Relaxed structures from a DFT study of interstitial H near the interface of amorphous Al2O3 on amorphous InGa3Zn2O8

They can include metastable forms and reference structures, such as a clean host or a free molecule. Learned potentials proposed many of the starting structures, and made any amorphous part.

A periodic cell (Al52Ga30HIn10O158Zn20, charge +1), relaxed in r2SCAN:
271
Lattice="11 0 0 0 11 0 0 0 25.3497" pbc="T T T"
Ga 8.348 3.901 0.221
O 7.85 9.377 0.225
O 0.268 9.906 0.283
In 2.5 3.908 0.432
Zn 7.541 0.327 0.7
Zn 3.585 0.688 0.68
O 5.598 7.201 0.737
Ga 9.572 9.094 0.923
Ga 5.529 5.237 0.951
Ga 3.424 7.345 1
O 8.934 5.465 1.144
O 5.774 3.197 1.202
O 3.672 5.473 1.161
In 10.965 6.193 1.238
O 1.501 7.728 1.197
O 8.963 2.825 1.611
O 2.971 2.297 1.678
Zn 10.912 2.871 1.695
O 3.277 10.116 1.733
O 0.349 0.989 1.763
Zn 1.429 9.709 1.897
O 8.973 10.559 2.127
O 6.261 0.36 2.178
O 0.763 4.473 2.327
O 9.857 7.802 2.331
Ga 6.03 2.104 2.611
Zn 8.288 6.42 2.738
O 6.006 5.51 2.789
O 3.92 7.83 2.777
O 7.251 8.005 3.108
Ga 10.275 0.38 3.154
Zn 8.67 3.708 3.255
Ga 5.614 7.289 3.31
Ga 3.846 9.876 3.448
Ga 2.811 2.014 3.458
In 7.279 10.021 3.455
O 0.368 9.837 3.604
O 7.267 2.474 3.941
O 4.638 2.552 3.856
Zn 4.765 4.587 3.889
O 0.946 6.732 3.891
Ga 10.703 8.078 3.962
O 2.86 0.351 4.147
Ga 1.257 4.827 4.07
O 10.014 1.866 4.275
O 8.734 5.269 4.284
Zn 2.798 7.144 4.312
O 5.415 9.781 4.393
O 1.741 2.955 4.581
O 3.101 5.217 4.662
O 8.66 10.697 4.906
O 2.95 8.914 5.05
Zn 1.591 10.332 5.12
Ga 8.323 1.548 5.196
O 5.165 7.224 5.152
Ga 5.509 2.471 5.537
O 5.91 4.283 5.611
O 10.088 8.039 5.674
Zn 10.734 2.918 5.83
O 0.534 4.72 5.829
Ga 4.629 8.856 5.958
O 6.674 1.172 6.111
In 7.828 5.02 6.177
Zn 4.819 5.867 6.412
O 8.77 2.915 6.473
In 2.466 3.881 6.504
Zn 10.775 6.338 6.601
O 4.066 2.442 6.716
In 9.146 9.608 6.668
O 0.583 10.319 6.72
O 4.58 10.447 6.99
O 7.14 9.175 7.231
O 0.987 2.474 7.426
Ga 6.358 10.827 7.37
O 9.182 5.807 7.468
O 1.287 7.078 7.587
Zn 1.592 0.629 7.699
O 3.636 5.109 7.735
O 6.34 6.003 7.651
O 4.248 8.044 7.776
Ga 0.859 8.79 7.816
O 8.866 0.32 7.989
Ga 4.48 1.923 8.42
In 8.066 2.265 8.44
O 10.122 9.037 8.61
O 6.165 1.182 8.694
Zn 2.913 6.718 8.702
Ga 3.909 9.775 8.659
In 6.218 7.824 8.769
O 3.182 0.74 8.864
O 2.086 9.506 8.929
Ga 5.501 4.84 8.952
Ga 0.409 2.73 9.192
O 7.184 4.022 9.154
Zn 8.822 5.198 9.233
O 9.7 3.266 9.497
O 4.545 3.303 9.629
O 5.526 9.702 9.633
O 0.285 0.867 9.701
Ga 9.646 10.881 9.651
O 1.636 3.944 9.852
O 4.894 6.304 9.948
O 7.832 7.315 9.989
Ga 9.546 7.948 10.007
Zn 1.962 0.03 10.326
O 10.174 6.274 10.339
Zn 6.363 0.249 10.537
O 8.297 0.991 10.518
O 2.261 6.883 10.72
Ga 3.144 3.357 10.798
O 9.805 9.522 11.108
In 0.791 5.379 11.216
O 3.017 9.797 11.332
O 2.55 1.741 11.471
In 9.129 2.676 11.567
Zn 7.717 6.299 11.713
Ga 4.316 6.409 11.717
O 5.385 1.003 12.046
Ga 2.2 8.316 11.952
O 10.983 3.497 12.087
O 8.197 4.484 12.137
O 3.555 4.656 12.05
H 10.271 0.177 12.205
O 5.99 6.924 12.392
Zn 3.757 0.119 12.52
O 10.403 1.013 12.672
Ga 1.211 1.571 12.733
Ga 9.807 8.959 12.928
O 3.471 7.492 13.041
O 8.434 7.765 13.003
O 0.618 8.307 13.024
O 0.664 5.63 13.309
Ga 6.252 1.804 13.416
O 2.013 0.051 13.48
Ga 6.668 8.225 13.545
O 8.124 2.015 13.576
O 6.059 3.617 13.677
Zn 4.194 4.142 13.762
Al 7.84 4.124 13.831
O 6.548 10.026 13.806
Al 0.143 4.051 13.867
O 1.339 2.751 14.046
Al 0.725 7.042 14.308
O 9.702 10.047 14.428
O 9.514 4.019 14.593
Ga 9.359 0.921 14.684
O 7.483 5.621 14.793
Al 3.748 7.505 14.867
O 4.212 5.694 15.017
O 5.534 1.353 15.122
O 5.763 7.616 15.12
O 3.394 9.31 15.123
Al 2.035 10.477 15.132
O 2.1 6.803 15.314
O 10.328 7.303 15.318
Al 6.448 10.818 15.351
O 3.317 3.418 15.492
Al 5.875 5.799 15.652
Al 8.767 6.508 15.732
Al 1.517 2.506 15.819
O 0.831 4.282 15.832
O 10.524 1.893 15.85
Al 2.554 5.115 15.851
O 8.04 0.34 15.967
O 2.323 0.949 16.046
Al 9.968 9.012 15.987
O 0.697 9.672 16.027
O 8.283 8.233 16.099
Al 4.816 2.692 16.174
Al 9.834 3.567 16.383
O 5.842 4.128 16.488
O 5.748 9.792 16.561
Al 6.623 8.219 16.769
Al 4.085 9.349 16.78
O 9.029 5.186 16.922
O 8.135 2.866 16.951
O 4.076 7.628 17.014
O 6.733 6.379 17.19
Al 7.363 4.422 17.374
Al 8.01 1.218 17.52
O 2.64 5.279 17.6
O 4.373 1.946 17.668
O 2.933 10.202 17.67
O 1.612 2.576 17.757
Al 1.189 9.635 17.768
Al 2.749 1.029 17.924
Al 2.906 6.957 18.146
O 10.248 9.135 18.081
O 10.391 3.473 18.186
O 1.456 7.962 18.219
O 6.589 0.618 18.356
Al 1.275 4.335 18.365
O 9.433 0.833 18.49
Al 10.994 1.814 18.549
O 6.928 8.539 18.493
O 0.963 0.228 18.578
O 0.203 5.731 18.585
Al 9.544 5.063 18.96
Al 7.328 6.835 18.955
Al 10.829 7.437 18.957
O 7.594 4.781 19.091
O 9.077 6.872 19.081
Al 5.196 1.56 19.229
Al 9.533 10.26 19.347
Al 6.445 10.057 19.422
O 4.778 9.357 19.63
O 3.453 0.949 19.68
O 3.522 6.795 19.771
O 6.038 2.908 20.139
O 1.965 4.246 20.079
O 6.026 6.436 20.094
O 8.044 10.115 20.235
O 0.551 1.912 20.251
Al 1.071 0.161 20.478
Al 6.211 4.696 20.538
O 5.763 0.458 20.64
Al 4.972 7.836 20.623
O 2.178 9.746 20.591
O 9.867 4.705 20.679
O 0.264 7.5 20.676
Al 3.856 10.477 20.683
Al 3.016 5.5 20.835
O 10.527 10.326 20.768
Al 1.384 3.035 21.262
O 4.443 4.604 21.398
Al 6.643 1.807 21.496
Al 1.803 8.158 21.537
Al 0.12 5.833 21.55
O 6.331 8.614 21.563
O 1.876 6.257 21.939
O 3.67 8.201 21.88
Al 7.689 9.587 21.896
O 8.325 2.351 21.968
O 7.259 4.885 22.033
Al 8.941 4.212 22.144
O 1.084 0.416 22.274
O 2.761 2.452 22.264
O 0.492 3.991 22.404
O 3.983 10.928 22.494
Al 10.703 10.188 22.593
Al 4.2 3.399 22.675
O 9.175 9.066 22.722
O 7.178 0.118 22.849
O 9.85 6.039 22.776
O 5.692 2.463 22.852
O 0.893 8.838 23.039
Al 2.555 0.826 23.054
Al 6.642 5.775 23.445
O 5.067 6.397 23.439
Al 8.525 1.382 23.468
Al 4.274 7.917 23.484
Al 5.447 10.813 23.531
Al 9.312 7.482 23.553
O 10.019 0.487 23.88
O 9.309 3.757 23.938
O 7.64 7.123 24.04
Al 0.074 3.977 24.079
O 5.454 9.147 24.133
O 4.091 3.498 24.435
O 2.949 8.03 24.641
O 2.14 0.561 24.708
Al 5.746 2.604 24.772
O 6.683 4.589 24.826
Al 1.12 8.401 24.785
O 5.163 0.871 24.91
O 7.571 1.929 24.87
O 0.958 5.179 25
O 10.328 7.713 24.994
O 0.547 2.608 25.094
Al 6.638 8.203 25.069
Al 0.433 0.762 25.238

A periodic cell (Al52Ga30HIn10O158Zn20, charge -1), relaxed in r2SCAN:
271
Lattice="11 0 0 0 11 0 0 0 25.3497" pbc="T T T"
Ga 8.38 3.882 0.227
O 7.884 9.353 0.245
O 0.306 9.888 0.282
In 2.524 3.883 0.445
Zn 7.605 0.318 0.697
Zn 3.624 0.661 0.686
O 5.634 7.18 0.771
Ga 9.611 9.063 0.936
Ga 5.553 5.21 0.964
Ga 3.444 7.325 1.013
O 5.796 3.166 1.206
O 8.974 5.437 1.164
O 3.697 5.454 1.159
O 1.524 7.709 1.201
In 0.005 6.162 1.252
O 9.004 2.796 1.604
O 3.011 2.272 1.687
Zn 10.949 2.839 1.71
O 3.33 10.073 1.72
O 0.388 0.958 1.776
Zn 1.474 9.707 1.897
O 9.034 10.536 2.126
O 6.309 0.326 2.154
O 0.818 4.436 2.331
O 9.906 7.769 2.342
Ga 6.079 2.067 2.615
O 6.04 5.469 2.796
Zn 8.34 6.37 2.782
O 3.953 7.794 2.787
O 7.302 7.965 3.097
Ga 10.328 0.339 3.191
Zn 8.727 3.646 3.277
Ga 5.658 7.256 3.297
Ga 3.895 9.815 3.444
In 7.337 9.989 3.436
Ga 2.868 1.984 3.47
O 0.438 9.801 3.617
O 7.345 2.397 3.916
O 4.697 2.495 3.875
Zn 4.841 4.535 3.936
O 1.035 6.694 3.869
Ga 10.789 8.033 3.956
O 2.916 0.306 4.119
Ga 1.33 4.783 4.081
O 10.069 1.832 4.303
O 8.758 5.205 4.312
Zn 2.874 7.105 4.378
O 5.482 9.729 4.36
O 1.806 2.922 4.593
O 3.166 5.176 4.687
O 8.738 10.633 4.886
O 5.225 7.171 5.142
O 3.053 8.885 5.068
Zn 1.69 10.295 5.146
Ga 8.364 1.481 5.21
Ga 5.522 2.385 5.587
O 5.965 4.194 5.625
O 10.126 7.945 5.639
O 0.579 4.691 5.821
Zn 10.758 2.902 5.9
Ga 4.769 8.829 5.972
O 6.709 1.084 6.08
In 7.869 4.953 6.232
Zn 4.879 5.821 6.418
O 8.807 2.832 6.5
In 2.491 3.851 6.565
In 9.133 9.457 6.64
Zn 10.835 6.295 6.65
O 0.692 10.267 6.732
O 4.085 2.397 6.756
O 4.678 10.42 6.99
O 7.101 9.039 7.123
Ga 6.479 10.77 7.425
O 1.019 2.504 7.478
O 9.255 5.714 7.498
O 1.402 7.05 7.527
O 6.389 5.924 7.649
Zn 1.554 0.651 7.737
O 3.713 5.064 7.751
O 4.326 8.014 7.774
Ga 0.953 8.754 7.837
O 8.709 0.137 7.953
Ga 4.487 1.881 8.473
In 8.123 2.207 8.48
O 10.174 8.918 8.511
Ga 3.973 9.761 8.642
O 6.186 1.163 8.69
Zn 3.006 6.709 8.708
In 6.274 7.733 8.783
O 3.211 0.65 8.867
Ga 5.513 4.751 8.987
O 2.174 9.373 9.029
O 7.213 3.963 9.155
Ga 0.497 2.709 9.337
Zn 8.913 5.122 9.3
O 0.272 0.755 9.476
O 9.744 3.201 9.51
O 5.632 9.672 9.594
Ga 9.654 10.806 9.613
O 4.552 3.219 9.724
O 1.781 3.914 9.864
O 4.944 6.248 9.939
O 7.936 7.184 9.932
Ga 9.647 7.848 9.96
O 10.374 6.223 10.267
Zn 1.92 10.947 10.317
O 8.358 0.962 10.408
Zn 6.467 0.191 10.508
O 2.41 7.008 10.728
Ga 3.227 3.152 11.042
O 9.836 9.449 10.975
In 1.029 5.388 11.19
O 2.027 1.695 11.305
O 3.096 9.938 11.478
In 9.053 2.61 11.618
Zn 7.713 6.34 11.748
Ga 4.264 6.436 11.696
H 6.171 0.997 11.897
O 10.939 3.526 11.972
O 3.351 4.761 12.031
Ga 2.259 8.425 12.012
O 8.213 4.527 12.117
O 5.961 7.016 12.3
Zn 3.411 0.44 12.63
O 4.195 2.184 12.607
O 10.119 1.108 12.803
Ga 0.877 1.615 12.77
Ga 9.814 9.122 12.829
O 8.415 7.9 12.916
O 0.62 8.353 12.993
O 3.462 7.511 13.078
Ga 5.988 2.077 13.275
O 0.635 5.659 13.272
O 1.694 0.099 13.528
Ga 6.632 8.297 13.473
O 7.909 2.213 13.572
O 5.98 3.896 13.713
Zn 3.997 4.045 13.718
Al 0.02 4.085 13.665
O 6.462 10.086 13.707
Al 7.809 4.14 13.811
O 1.249 2.874 14.05
Al 0.698 7.072 14.266
O 9.672 10.056 14.403
Ga 9.354 0.998 14.56
O 9.529 4.052 14.588
O 7.526 5.673 14.764
Al 3.712 7.515 14.883
O 5.491 1.446 15.046
O 4.161 5.71 15.035
O 5.746 7.627 15.056
O 3.286 9.354 15.086
Al 1.907 10.509 15.141
Al 6.422 10.925 15.227
O 2.046 6.817 15.317
O 10.302 7.315 15.284
O 3.248 3.439 15.541
Al 5.871 5.761 15.531
Al 8.752 6.538 15.749
Al 1.458 2.536 15.825
O 8.022 0.413 15.867
O 10.515 1.919 15.871
Al 2.553 5.148 15.887
Al 9.924 9.028 15.878
O 2.282 0.97 16.042
Al 4.784 2.726 16.148
O 0.841 4.295 16.136
O 8.266 8.267 16.098
O 0.621 9.69 16.078
Al 9.863 3.598 16.384
O 5.723 9.863 16.445
O 5.832 4.141 16.474
Al 6.562 8.25 16.685
Al 4.051 9.444 16.692
O 8.14 2.897 16.946
O 9.027 5.21 16.928
O 4.073 7.722 16.976
O 6.72 6.398 17.133
Al 7.352 4.445 17.345
Al 8.03 1.232 17.451
O 4.374 1.953 17.648
O 2.688 5.344 17.632
O 2.919 10.227 17.679
O 1.598 2.545 17.814
Al 1.153 9.642 17.804
Al 2.737 1.052 17.922
Al 2.939 7.021 18.141
O 10.358 3.481 18.224
Al 1.23 4.371 18.222
O 1.469 7.978 18.245
O 10.265 9.131 18.193
O 6.605 0.637 18.318
O 6.873 8.576 18.419
O 9.414 0.83 18.491
O 0.943 0.223 18.628
Al 10.986 1.829 18.572
O 0.177 5.763 18.588
Al 7.304 6.876 18.885
Al 9.526 5.08 18.952
Al 10.811 7.464 18.968
O 7.57 4.803 19.07
O 9.045 6.891 19.087
Al 5.21 1.585 19.201
Al 6.452 10.097 19.359
Al 9.525 10.272 19.376
O 3.48 0.966 19.678
O 4.816 9.383 19.691
O 3.543 6.845 19.776
O 1.944 4.269 20.029
O 6.035 2.947 20.119
O 6.042 6.478 20.078
O 8.019 10.05 20.233
O 0.529 1.911 20.292
Al 1.047 0.167 20.508
Al 6.232 4.737 20.506
O 5.812 0.502 20.622
O 2.178 9.76 20.611
O 9.852 4.722 20.68
O 0.253 7.518 20.692
Al 4.984 7.851 20.655
Al 3.851 10.502 20.682
Al 3.009 5.506 20.774
O 10.49 10.364 20.822
Al 1.398 3.068 21.222
O 4.442 4.633 21.38
Al 6.644 1.863 21.467
Al 0.122 5.838 21.527
Al 1.811 8.153 21.538
O 6.315 8.562 21.686
O 1.882 6.253 21.91
O 3.668 8.198 21.908
Al 7.684 9.552 21.905
O 8.329 2.349 21.975
O 7.265 4.893 22.03
O 2.769 2.467 22.25
Al 8.955 4.226 22.15
O 1.099 0.399 22.31
O 0.501 3.993 22.395
O 4.008 10.941 22.49
Al 10.708 10.175 22.621
Al 4.207 3.426 22.661
O 9.178 9.049 22.74
O 5.706 2.492 22.841
O 9.866 6.036 22.778
O 7.196 0.08 22.873
Al 2.576 0.843 23.055
O 0.902 8.821 23.052
Al 8.52 1.344 23.453
Al 6.656 5.765 23.457
O 5.079 6.378 23.484
Al 4.3 7.907 23.496
Al 5.467 10.79 23.532
Al 9.326 7.469 23.567
O 10.022 0.47 23.9
O 9.331 3.771 23.942
Al 0.099 3.963 24.072
O 7.66 7.101 24.07
O 5.453 9.141 24.19
O 4.103 3.493 24.429
O 2.174 0.567 24.715
O 2.969 8.007 24.651
Al 5.763 2.599 24.763
O 6.707 4.569 24.835
Al 1.145 8.378 24.79
O 5.177 0.872 24.891
O 7.593 1.918 24.864
O 0.986 5.158 25.002
O 10.351 7.692 25.005
O 0.562 2.592 25.095
Al 6.658 8.188 25.094
Al 0.46 0.746 25.244

A periodic cell (Al52Ga30HIn10O158Zn20, charge -1), relaxed in r2SCAN:
271
Lattice="11 0 0 0 11 0 0 0 25.3497" pbc="T T T"
Ga 8.36 3.915 0.225
O 7.868 9.388 0.222
O 0.278 9.911 0.275
In 2.497 3.907 0.424
Zn 7.56 0.337 0.721
Zn 3.596 0.685 0.67
O 5.615 7.191 0.736
Ga 9.582 9.098 0.93
Ga 5.535 5.227 0.955
Ga 3.424 7.339 0.989
O 3.678 5.47 1.138
O 5.778 3.189 1.195
O 8.944 5.469 1.158
In 10.976 6.2 1.247
O 1.507 7.733 1.182
O 8.975 2.825 1.597
O 2.985 2.293 1.656
Zn 10.917 2.869 1.683
O 3.29 10.101 1.702
O 0.354 0.991 1.753
Zn 1.439 9.711 1.892
O 8.986 10.563 2.142
O 6.28 0.35 2.193
O 0.793 4.463 2.28
O 9.86 7.806 2.321
Ga 6.042 2.1 2.612
O 6.012 5.501 2.782
Zn 8.304 6.401 2.782
O 3.923 7.815 2.752
O 7.264 8.008 3.062
Ga 10.293 0.388 3.166
Zn 8.705 3.676 3.27
Ga 5.626 7.292 3.272
Ga 2.829 2.019 3.44
Ga 3.86 9.859 3.419
In 7.313 10.014 3.494
O 0.383 9.838 3.587
O 4.649 2.553 3.846
O 0.943 6.726 3.802
O 7.291 2.465 3.917
Zn 4.793 4.593 3.924
Ga 1.258 4.816 4.035
Ga 10.702 8.079 3.958
O 2.878 0.345 4.105
O 10.005 1.888 4.259
O 8.711 5.233 4.311
Zn 2.782 7.13 4.291
O 5.429 9.732 4.355
O 1.753 2.968 4.53
O 3.101 5.22 4.65
O 8.703 10.686 4.95
O 2.966 8.9 4.992
O 5.183 7.189 5.107
Zn 1.627 10.331 5.106
Ga 8.307 1.527 5.195
Ga 5.469 2.442 5.554
O 5.904 4.246 5.627
O 10.008 8.004 5.618
O 0.496 4.739 5.755
Zn 10.669 2.962 5.856
Ga 4.636 8.81 5.926
O 6.623 1.097 6.014
In 7.815 4.963 6.233
Zn 4.825 5.888 6.418
O 8.732 2.825 6.515
In 2.438 3.918 6.486
Zn 10.745 6.356 6.591
O 4.01 2.432 6.693
O 0.608 10.237 6.677
In 9.185 9.604 6.763
O 4.532 10.409 6.919
O 7.123 9.178 7.197
O 0.984 2.547 7.337
Ga 6.295 10.801 7.321
O 1.413 7.016 7.386
O 9.232 5.667 7.491
Zn 1.518 0.646 7.635
O 6.346 6.007 7.641
O 3.674 5.082 7.734
O 4.276 8.003 7.716
Ga 0.919 8.7 7.775
O 8.905 0.215 8.225
Ga 4.411 1.918 8.407
O 10.171 8.668 8.409
In 8.018 2.176 8.541
O 6.086 1.158 8.604
Ga 3.873 9.76 8.603
Zn 2.91 6.707 8.701
O 3.171 0.669 8.817
In 6.211 7.827 8.76
Ga 5.45 4.821 8.93
O 2.111 9.359 8.953
Ga 0.394 2.717 9.139
O 7.124 3.993 9.08
O 0.461 0.836 9.313
Zn 8.814 5.075 9.262
O 9.674 3.183 9.511
O 4.489 3.27 9.646
O 5.453 9.684 9.613
O 1.619 3.953 9.785
O 4.844 6.292 9.943
Ga 9.506 7.898 9.917
Ga 9.633 0.093 9.98
O 7.777 7.315 9.993
Zn 1.917 0.026 10.291
O 10.048 6.209 10.398
Zn 6.194 0.244 10.544
O 7.963 1.094 10.578
O 2.119 6.902 10.633
Ga 3.069 3.337 10.808
O 9.774 9.432 11.003
H 10.315 0.926 11.158
In 0.751 5.377 11.16
O 2.924 9.835 11.371
O 2.405 1.763 11.522
In 9.113 2.516 11.709
Zn 7.856 6.28 11.735
Ga 4.424 6.359 11.749
Ga 2.179 8.285 11.888
O 10.999 3.492 11.991
O 3.507 4.669 12.032
O 5.234 1.036 12.066
O 8.243 4.441 12.18
O 6.075 6.881 12.401
Zn 3.607 0.196 12.545
Ga 1.065 1.621 12.845
Ga 9.838 9.066 12.861
O 3.492 7.47 12.97
O 8.501 7.787 13.006
O 0.629 8.317 13.012
O 10.29 1.269 13.171
O 0.585 5.631 13.289
Ga 6.128 1.894 13.381
O 1.926 0.112 13.537
Ga 6.737 8.223 13.529
O 7.947 2.139 13.655
O 5.929 3.709 13.668
Al 0.03 4.033 13.697
Zn 4.049 4.144 13.777
O 6.59 10.021 13.771
Al 7.803 4.055 13.85
O 1.322 2.912 14.124
Al 0.704 7.041 14.277
O 9.705 9.986 14.463
O 9.55 4.002 14.649
Ga 9.479 0.922 14.764
O 7.504 5.582 14.81
Al 3.748 7.507 14.804
O 4.206 5.714 15.031
O 5.512 1.362 15.116
O 5.777 7.609 15.087
O 3.376 9.313 15.085
Al 2.014 10.496 15.153
O 2.1 6.801 15.268
Al 6.495 10.855 15.29
O 10.357 7.263 15.358
O 3.311 3.445 15.548
Al 5.884 5.781 15.624
Al 8.787 6.483 15.729
Al 1.5 2.542 15.89
Al 2.573 5.151 15.914
O 8.078 0.374 15.959
Al 9.977 8.971 15.964
O 2.33 0.972 16.061
O 10.601 1.909 16.071
O 8.289 8.198 16.106
O 0.701 9.668 16.055
Al 4.82 2.696 16.173
O 0.885 4.308 16.188
Al 9.888 3.596 16.444
O 5.855 4.121 16.487
O 5.775 9.818 16.498
Al 6.607 8.216 16.734
Al 4.106 9.387 16.717
O 8.156 2.88 16.989
O 9.036 5.198 16.958
O 4.119 7.682 17.027
O 6.715 6.374 17.187
Al 7.368 4.43 17.377
Al 8.034 1.228 17.522
O 4.397 1.951 17.677
O 2.723 5.345 17.653
O 2.964 10.212 17.658
O 1.653 2.552 17.839
Al 1.21 9.636 17.781
Al 2.769 1.039 17.936
O 10.263 9.12 18.114
Al 1.256 4.372 18.244
Al 2.965 7.016 18.175
O 1.489 7.976 18.25
O 6.605 0.619 18.348
O 10.386 3.49 18.262
O 9.432 0.821 18.52
Al 0.007 1.815 18.52
O 6.916 8.554 18.461
O 0.972 0.21 18.596
O 0.197 5.765 18.588
Al 7.326 6.852 18.934
Al 9.551 5.079 18.974
Al 10.833 7.455 18.966
O 7.585 4.797 19.099
O 9.069 6.888 19.11
Al 5.216 1.565 19.23
Al 6.46 10.073 19.391
Al 9.538 10.248 19.358
O 3.488 0.942 19.689
O 4.815 9.365 19.678
O 3.546 6.839 19.811
O 1.942 4.278 20.047
O 6.048 2.925 20.136
O 6.043 6.462 20.102
O 8.041 10.066 20.238
O 0.543 1.899 20.258
Al 1.06 0.162 20.483
Al 6.227 4.718 20.525
O 5.81 0.477 20.643
O 2.182 9.752 20.598
O 9.86 4.726 20.696
O 0.271 7.511 20.688
Al 4.99 7.843 20.663
Al 3.858 10.475 20.695
Al 3.01 5.501 20.805
O 10.519 10.325 20.787
Al 1.383 3.057 21.216
O 4.445 4.614 21.381
Al 6.653 1.836 21.488
Al 0.132 5.838 21.545
Al 1.816 8.159 21.54
O 6.331 8.582 21.654
O 1.892 6.263 21.936
O 3.675 8.235 21.905
Al 7.691 9.573 21.907
O 8.331 2.354 21.98
O 7.263 4.893 22.038
O 2.761 2.462 22.238
Al 8.946 4.222 22.151
O 1.091 0.404 22.284
O 0.503 3.995 22.393
O 3.999 10.947 22.496
Al 10.71 10.183 22.601
Al 4.201 3.408 22.658
O 9.182 9.064 22.733
O 5.699 2.477 22.846
O 9.872 6.046 22.788
O 7.192 0.103 22.866
Al 2.561 0.844 23.043
O 0.9 8.835 23.043
Al 6.647 5.783 23.449
O 5.07 6.398 23.439
Al 8.522 1.364 23.468
Al 4.293 7.925 23.495
Al 5.461 10.81 23.535
Al 9.321 7.482 23.561
O 10.024 0.487 23.883
O 9.317 3.778 23.941
Al 0.084 3.99 24.066
O 7.651 7.121 24.056
O 5.454 9.155 24.172
O 4.09 3.498 24.42
O 2.956 8.028 24.637
O 2.151 0.574 24.698
Al 5.752 2.609 24.765
O 6.689 4.589 24.825
Al 1.126 8.399 24.783
O 5.173 0.877 24.905
O 7.578 1.927 24.868
O 0.964 5.192 24.988
O 10.336 7.717 24.998
O 0.554 2.614 25.077
Al 6.654 8.208 25.086
Al 0.442 0.767 25.231
